Relaxed structures from a DFT study of the aqueous oxidation of the Ge-Si bond of Ge(SiH3)(OH)2-SiH3 (a cluster model of SiGe) by H2O2; no further explicit waters, one-step oxidation

They can include metastable forms and fragments. Learned potentials proposed many of the starting structures.

The reactants' complex (1 Ge, 10 H, 4 O and 2 Si atoms, singlet), relaxed in B3LYP-D4 in a continuum of water:
17
pbc="F F F"
O 1.282 -0.494 -0.902
Ge -0.354 0.056 -0.258
O -0.377 -0.627 1.453
Si -2.14 -0.909 -1.557
Si -0.077 2.412 0.099
O 2.782 -1.227 1.272
O 2.214 -0.301 2.226
H 1.229 -1.304 -1.435
H -0.623 -1.565 1.487
H -3.427 -0.502 -0.944
H -2.043 -0.395 -2.944
H -2.001 -2.386 -1.54
H -1.252 2.927 0.843
H 1.164 2.63 0.883
H 0.024 3.084 -1.219
H 2.36 -0.946 0.416
H 1.238 -0.453 2.12

The products' complex (1 Ge, 10 H, 4 O and 2 Si atoms, singlet), relaxed in B3LYP-D4 in a continuum of water:
17
pbc="F F F"
O -0.229 -1.589 0.61
Ge -1.118 -0.118 0.124
O -2.527 -0.279 1.23
Si -1.586 0.209 -2.2
Si 1.118 1.484 1.748
O 2.17 -1.675 -0.722
O -0.155 1.29 0.72
H 0.632 -1.677 0.13
H -3.226 0.367 1.041
H -2.342 1.476 -2.336
H -2.385 -0.942 -2.677
H -0.286 0.287 -2.904
H 0.82 0.92 3.089
H 1.375 2.939 1.874
H 2.335 0.818 1.216
H 2.669 -2.503 -0.64
H 2.735 -1.007 -0.302
